Relaxed structures: P6/mmm NbAu2(11-20) on Pm-3m Mg3NF3(100)

3 cells of NbAu2(11-20) on 4 of Mg3NF3(100), with [0001] along [010]; the film is strained by +3.8% and +2.0% in the plane and −2.5% along its normal. The learned potential PET-MAD placed the film on the substrate, for up to three pairs of terminations. DFT then relaxed up to 6 Å on each side of the interface, with the rest of the substrate held and the rest of the film rigid, and the same atoms of each slab alone.

The interface (30 Au, 60 F, 60 Mg, 20 N and 15 Nb atoms), relaxed in r2SCAN+rVV10:
185
Lattice="8.3625 0 0 0 8.3625 0 0 0 44.8" pbc="T T F"
F 4.176 2.088 6.999
F 8.357 2.088 6.999
F 2.084 4.179 6.998
F 6.266 4.179 6.998
F 4.176 6.27 6.999
F 8.357 6.27 6.999
F 2.084 8.361 6.998
F 6.266 8.361 6.998
Mg 2.087 2.087 7.068
Mg 6.268 2.087 7.068
Mg 2.087 6.268 7.068
Mg 6.268 6.268 7.068
N 2.087 2.088 9.121
Mg 4.178 2.087 9.096
N 6.268 2.088 9.121
Mg 8.359 2.087 9.096
Mg 2.085 4.179 9.094
F 4.178 4.179 9.133
Mg 6.267 4.179 9.094
F 8.359 4.179 9.133
N 2.087 6.269 9.121
Mg 4.178 6.269 9.096
N 6.268 6.269 9.121
Mg 8.359 6.269 9.096
Mg 2.085 8.36 9.094
F 4.178 8.361 9.133
Mg 6.267 8.36 9.094
F 8.359 8.361 9.133
Mg 2.089 2.089 11.212
F 4.179 2.089 11.213
Mg 6.271 2.089 11.212
F 8.36 2.089 11.213
F 2.087 4.18 11.213
F 6.268 4.18 11.213
Mg 2.089 6.271 11.212
F 4.179 6.271 11.213
Mg 6.271 6.271 11.212
F 8.36 6.271 11.213
F 2.087 8.361 11.213
F 6.268 8.361 11.213
F 0 0 13.308
Mg 2.091 0 13.308
F 4.181 0 13.308
Mg 6.272 0 13.308
Mg 0 2.091 13.308
N 2.091 2.091 13.308
Mg 4.181 2.091 13.308
N 6.272 2.091 13.308
F 0 4.181 13.308
Mg 2.091 4.181 13.308
F 4.181 4.181 13.308
Mg 6.272 4.181 13.308
Mg 0 6.272 13.308
N 2.091 6.272 13.308
Mg 4.181 6.272 13.308
N 6.272 6.272 13.308
F 2.091 0 15.399
F 6.272 0 15.399
F 0 2.091 15.399
Mg 2.091 2.091 15.399
F 4.181 2.091 15.399
Mg 6.272 2.091 15.399
F 2.091 4.181 15.399
F 6.272 4.181 15.399
F 0 6.272 15.399
Mg 2.091 6.272 15.399
F 4.181 6.272 15.399
Mg 6.272 6.272 15.399
F 0 0 17.49
Mg 2.091 0 17.49
F 4.181 0 17.49
Mg 6.272 0 17.49
Mg 0 2.091 17.49
N 2.091 2.091 17.49
Mg 4.181 2.091 17.49
N 6.272 2.091 17.49
F 0 4.181 17.49
Mg 2.091 4.181 17.49
F 4.181 4.181 17.49
Mg 6.272 4.181 17.49
Mg 0 6.272 17.49
N 2.091 6.272 17.49
Mg 4.181 6.272 17.49
N 6.272 6.272 17.49
F 2.091 0 19.58
F 6.272 0 19.58
F 0 2.091 19.58
Mg 2.091 2.091 19.58
F 4.181 2.091 19.58
Mg 6.272 2.091 19.58
F 2.091 4.181 19.58
F 6.272 4.181 19.58
F 0 6.272 19.58
Mg 2.091 6.272 19.58
F 4.181 6.272 19.58
Mg 6.272 6.272 19.58
Mg 2.089 0 21.69
Mg 6.273 0 21.69
Mg 0 2.09 21.698
N 2.089 2.09 21.677
Mg 4.181 2.09 21.685
N 6.273 2.09 21.677
F 0 4.194 21.682
Mg 2.089 4.18 21.688
F 4.181 4.192 21.678
Mg 6.273 4.18 21.688
Mg 0 6.271 21.685
N 2.097 6.271 21.684
Mg 4.181 6.272 21.657
N 6.265 6.271 21.684
F 0 8.348 21.68
F 4.181 8.351 21.676
F 0 2.093 23.734
F 4.181 2.091 23.707
Mg 2.112 2.093 23.768
Mg 6.25 2.093 23.768
F 2.094 4.266 23.817
F 6.268 4.266 23.817
F 0 6.266 23.811
Mg 2.149 6.269 23.77
Mg 6.213 6.269 23.77
F 2.093 8.274 23.817
F 6.269 8.274 23.816
F 4.181 6.262 23.899
F 0 4.216 25.683
F 4.181 4.258 25.7
F 0 8.325 25.688
F 4.181 8.285 25.701
N 2.102 2.089 25.793
N 6.26 2.089 25.793
Mg 0 6.268 25.787
Mg 2.1 0.098 25.949
Mg 6.261 0.098 25.949
Mg 0 2.089 25.972
Mg 2.102 4.079 25.96
Mg 6.26 4.079 25.959
Mg 4.181 2.086 26.055
N 2.013 6.272 26.127
Mg 4.181 6.271 26.14
N 6.348 6.271 26.126
Nb 1.858 6.274 28.119
Nb 6.504 6.274 28.118
Au 2.781 0.624 28.699
Au 5.58 0.624 28.7
Au -0.001 0.662 28.701
Au -0.001 3.534 28.698
Au 2.782 3.576 28.706
Au 5.579 3.576 28.706
Nb 4.182 6.283 29.072
Nb 1.485 2.098 30.849
Nb 6.878 2.098 30.851
Nb 4.182 2.101 31.01
Au 0.002 4.934 31.001
Au 0.002 7.625 31.003
Au 2.756 4.916 31.059
Au 5.609 4.916 31.059
Au 2.756 7.651 31.057
Au 5.61 7.651 31.056
Au 0.001 0.737 33.259
Au 2.789 0.737 33.259
Au 5.576 0.737 33.259
Au 0.002 3.464 33.259
Au 2.79 3.464 33.259
Au 5.577 3.464 33.259
Nb 1.395 6.281 33.259
Nb 4.183 6.281 33.259
Nb 6.97 6.281 33.259
Au 2.785 4.91 35.484
Au 5.572 4.91 35.484
Au 8.36 4.91 35.484
Au 0.005 7.655 35.485
Au 2.792 7.655 35.485
Au 5.58 7.655 35.485
Nb 1.394 2.101 35.621
Nb 4.182 2.101 35.621
Nb 6.969 2.101 35.621
Nb 1.398 6.283 37.591
Nb 4.185 6.283 37.591
Nb 6.973 6.283 37.591
Au 0.005 0.619 37.872
Au 2.793 0.619 37.872
Au 5.58 0.619 37.872
Au 0.003 3.585 37.87
Au 2.791 3.585 37.87
Au 5.578 3.585 37.87

The strained slab of P6/mmm NbAu2(11-20) alone (30 Au and 15 Nb atoms), relaxed in r2SCAN+rVV10:
45
Lattice="8.3625 0 0 0 8.3625 0 0 0 22.4" pbc="T T F"
Au 2.785 0.697 6.606
Au 5.572 0.697 6.607
Au 8.36 0.696 6.606
Au 2.784 3.604 6.609
Au 5.571 3.605 6.609
Au 8.359 3.604 6.609
Nb 1.378 6.334 6.901
Nb 4.188 6.334 6.902
Nb 6.97 6.334 6.898
Nb 1.391 2.153 8.844
Nb 4.177 2.151 8.843
Nb 6.965 2.153 8.847
Au 2.784 4.956 8.972
Au 5.572 4.955 8.974
Au 8.359 4.955 8.975
Au 2.785 7.712 8.972
Au 5.572 7.713 8.974
Au 8.36 7.713 8.975
Au 2.783 0.789 11.203
Au 5.57 0.789 11.203
Au 8.358 0.789 11.203
Au 2.784 3.516 11.203
Au 5.572 3.516 11.203
Au 8.359 3.516 11.203
Nb 1.39 6.333 11.203
Nb 4.177 6.333 11.203
Nb 6.965 6.333 11.203
Au 2.779 4.962 13.427
Au 5.567 4.962 13.427
Au 8.354 4.962 13.427
Au 2.787 7.707 13.429
Au 5.574 7.707 13.429
Au 8.362 7.707 13.429
Nb 1.389 2.153 13.565
Nb 4.176 2.153 13.565
Nb 6.963 2.153 13.565
Nb 1.392 6.335 15.535
Nb 4.18 6.335 15.535
Nb 6.967 6.335 15.535
Au -0.001 0.671 15.816
Au 2.787 0.671 15.816
Au 5.574 0.671 15.816
Au 2.785 3.637 15.814
Au 5.572 3.637 15.814
Au 8.36 3.637 15.814

The interface (30 Au, 60 F, 60 Mg, 20 N and 15 Nb atoms), relaxed in r2SCAN+rVV10:
185
Lattice="8.3625 0 0 0 8.3625 0 0 0 44.8" pbc="T T F"
F 4.177 4.178 6.908
F 8.358 4.178 6.908
F 4.177 8.36 6.908
F 8.358 8.36 6.908
Mg 4.176 2.087 7.118
Mg 8.357 2.087 7.118
Mg 2.086 4.178 7.119
Mg 6.267 4.178 7.119
Mg 4.176 6.269 7.118
Mg 8.357 6.269 7.118
Mg 2.086 8.359 7.119
Mg 6.267 8.359 7.119
N 2.085 2.088 7.157
N 6.266 2.088 7.157
N 2.085 6.269 7.157
N 6.266 6.269 7.157
Mg 2.087 2.088 9.249
Mg 6.268 2.088 9.249
Mg 2.087 6.269 9.249
Mg 6.268 6.269 9.249
F 4.178 2.087 9.255
F 8.359 2.087 9.255
F 2.086 4.179 9.256
F 6.267 4.179 9.256
F 4.178 6.269 9.255
F 8.359 6.269 9.255
F 2.086 8.36 9.256
F 6.267 8.36 9.256
Mg 2.091 4.18 11.349
Mg 6.272 4.18 11.349
Mg 2.091 8.361 11.349
Mg 6.272 8.361 11.349
F 0 0 11.362
F 4.181 0 11.362
N 2.09 2.09 11.357
Mg 4.18 2.089 11.35
N 6.271 2.09 11.357
Mg 8.361 2.089 11.35
F 0 4.181 11.362
F 4.181 4.181 11.362
N 2.09 6.271 11.357
Mg 4.18 6.27 11.35
N 6.271 6.271 11.357
Mg 8.361 6.27 11.35
F 2.091 0 13.452
F 6.272 0 13.452
F 0 2.091 13.452
Mg 2.091 2.091 13.452
F 4.181 2.091 13.452
Mg 6.272 2.091 13.452
F 2.091 4.181 13.452
F 6.272 4.181 13.452
F 0 6.272 13.452
Mg 2.091 6.272 13.452
F 4.181 6.272 13.452
Mg 6.272 6.272 13.452
F 0 0 15.543
Mg 2.091 0 15.543
F 4.181 0 15.543
Mg 6.272 0 15.543
Mg 0 2.091 15.543
N 2.091 2.091 15.543
Mg 4.181 2.091 15.543
N 6.272 2.091 15.543
F 0 4.181 15.543
Mg 2.091 4.181 15.543
F 4.181 4.181 15.543
Mg 6.272 4.181 15.543
Mg 0 6.272 15.543
N 2.091 6.272 15.543
Mg 4.181 6.272 15.543
N 6.272 6.272 15.543
F 2.091 0 17.634
F 6.272 0 17.634
F 0 2.091 17.634
Mg 2.091 2.091 17.634
F 4.181 2.091 17.634
Mg 6.272 2.091 17.634
F 2.091 4.181 17.634
F 6.272 4.181 17.634
F 0 6.272 17.634
Mg 2.091 6.272 17.634
F 4.181 6.272 17.634
Mg 6.272 6.272 17.634
F 0 0 19.724
Mg 2.091 0 19.724
F 4.181 0 19.724
Mg 6.272 0 19.724
Mg 0 2.091 19.724
N 2.091 2.091 19.724
Mg 4.181 2.091 19.724
N 6.272 2.091 19.724
F 0 4.181 19.724
Mg 2.091 4.181 19.724
F 4.181 4.181 19.724
Mg 6.272 4.181 19.724
Mg 0 6.272 19.724
N 2.091 6.272 19.724
Mg 4.181 6.272 19.724
N 6.272 6.272 19.724
F 2.083 0 21.796
F 6.279 0 21.796
F 0 2.09 21.823
Mg 2.088 2.102 21.829
F 4.181 2.095 21.823
Mg 6.274 2.102 21.829
F 2.095 4.182 21.836
F 6.268 4.182 21.836
F 0 6.274 21.823
Mg 2.088 6.261 21.829
F 4.181 6.269 21.824
Mg 6.275 6.261 21.829
Mg 2.08 0.001 23.825
Mg 6.282 0.001 23.825
F 0 0.002 23.925
F 4.181 0.001 23.864
N 2.087 2.058 23.942
N 6.275 2.058 23.942
F 0 4.183 23.861
Mg 2.095 4.182 23.927
F 4.181 4.182 23.876
Mg 6.267 4.182 23.928
N 2.087 6.307 23.944
N 6.275 6.307 23.944
Mg 0 2.096 23.974
Mg 4.181 2.073 23.961
Mg 0 6.27 23.975
Mg 4.181 6.291 23.961
F 2.117 4.181 25.92
F 6.245 4.181 25.92
F 4.181 1.966 25.952
F -0.001 2.176 25.987
F 0 6.201 25.989
F 4.181 6.394 25.951
Mg 2.089 2.19 26.075
Mg 6.273 2.19 26.075
Mg 2.091 6.17 26.076
Mg 6.272 6.17 26.076
F 1.75 0.025 26.654
F 6.608 0.025 26.656
Nb 1.513 0.022 28.761
Nb 6.841 0.022 28.764
Au 2.783 2.734 28.781
Au 5.566 2.734 28.779
Au 8.356 2.811 28.767
Au 8.356 5.601 28.767
Au 2.783 5.679 28.781
Au 5.566 5.679 28.78
Nb 4.174 0.028 29.045
Nb 1.532 4.208 30.932
Nb 6.82 4.208 30.928
Au 8.356 1.376 31.049
Au 8.357 7.038 31.049
Au 2.764 1.383 31.112
Au 5.587 1.383 31.111
Nb 4.174 4.207 31.113
Au 2.764 7.032 31.112
Au 5.587 7.031 31.111
Nb 1.388 0.026 33.321
Nb 4.175 0.026 33.321
Nb 6.963 0.026 33.321
Au 2.781 2.844 33.321
Au 5.569 2.844 33.321
Au 8.356 2.844 33.321
Au 2.783 5.572 33.321
Au 5.57 5.572 33.321
Au 8.357 5.572 33.321
Au 2.785 1.399 35.547
Au 5.572 1.399 35.547
Au 8.36 1.399 35.547
Au 2.778 7.017 35.546
Au 5.565 7.017 35.546
Au 8.353 7.017 35.546
Nb 1.387 4.209 35.683
Nb 4.174 4.209 35.683
Nb 6.962 4.209 35.683
Nb 1.391 0.028 37.654
Nb 4.178 0.028 37.654
Nb 6.965 0.028 37.654
Au 2.785 2.727 37.935
Au 5.573 2.727 37.935
Au 8.36 2.727 37.935
Au 2.783 5.692 37.933
Au 5.571 5.692 37.933
Au 8.358 5.692 37.933
